Relaxed surfaces of TaHfC2 (R-3m)

Miller indices refer to the conventional cell with roughly a = 3.2 Å, c = 15.8 Å. A slab's termination, or an adsorbate's site, needn't be the most stable one. Unless it was free, the lattice is the bulk crystal's, which may come from another functional.

A (10-14) slab (8 C, 4 Hf and 4 Ta atoms), relaxed in r2SCAN:
16
Lattice="3.2086 0 0 0 6.4336 0 0 0 21.8732" pbc="T T F"
C 0 3.29 7.497
C 0 6.39 7.522
Hf 1.604 1.614 7.586
Ta 1.604 4.842 7.687
C 1.604 4.86 9.736
C 1.604 1.578 9.773
Hf 0 3.19 9.842
Ta 0 0.033 9.851
Ta 1.604 1.567 12.022
Hf 1.604 4.844 12.032
C 0 0.022 12.1
C 0 3.174 12.137
Ta 0 3.192 14.187
Hf 0 6.419 14.288
C 1.604 1.643 14.351
C 1.604 4.744 14.377

A (10-14) slab with H added as an adsorbate (16 C, 1 H, 8 Hf and 8 Ta atoms), relaxed in r2SCAN with the first 16 atoms held:
33
Lattice="6.4172 0 0 0 6.4336 0 0 0 21.8732" pbc="T T F"
C 0 3.29 6.247
C 3.209 3.29 6.247
Hf 1.604 1.614 6.336
Hf 4.813 1.614 6.336
C 0 6.39 6.272
C 3.209 6.39 6.272
Ta 1.604 4.842 6.437
Ta 4.813 4.842 6.437
C 1.604 1.578 8.523
C 4.813 1.578 8.523
C 1.604 4.86 8.486
C 4.813 4.86 8.486
Ta 0 0.033 8.601
Ta 3.209 0.033 8.601
Hf 0 3.19 8.592
Hf 3.209 3.19 8.592
C 0.002 0.016 10.839
C 3.206 0.016 10.839
Ta 1.603 1.564 10.76
Ta 4.812 1.572 10.757
Hf 1.604 4.843 10.776
Hf 4.813 4.845 10.767
C 0.003 3.178 10.878
C 3.205 3.178 10.877
Ta 3.247 3.151 12.912
Ta 6.379 3.152 12.913
Hf 3.23 0.008 13.005
Hf 6.393 0.008 13.006
C 1.603 1.631 13.112
C 4.812 1.631 13.114
C 4.812 4.724 13.134
C 1.603 4.737 13.197
H 1.603 5.018 14.285
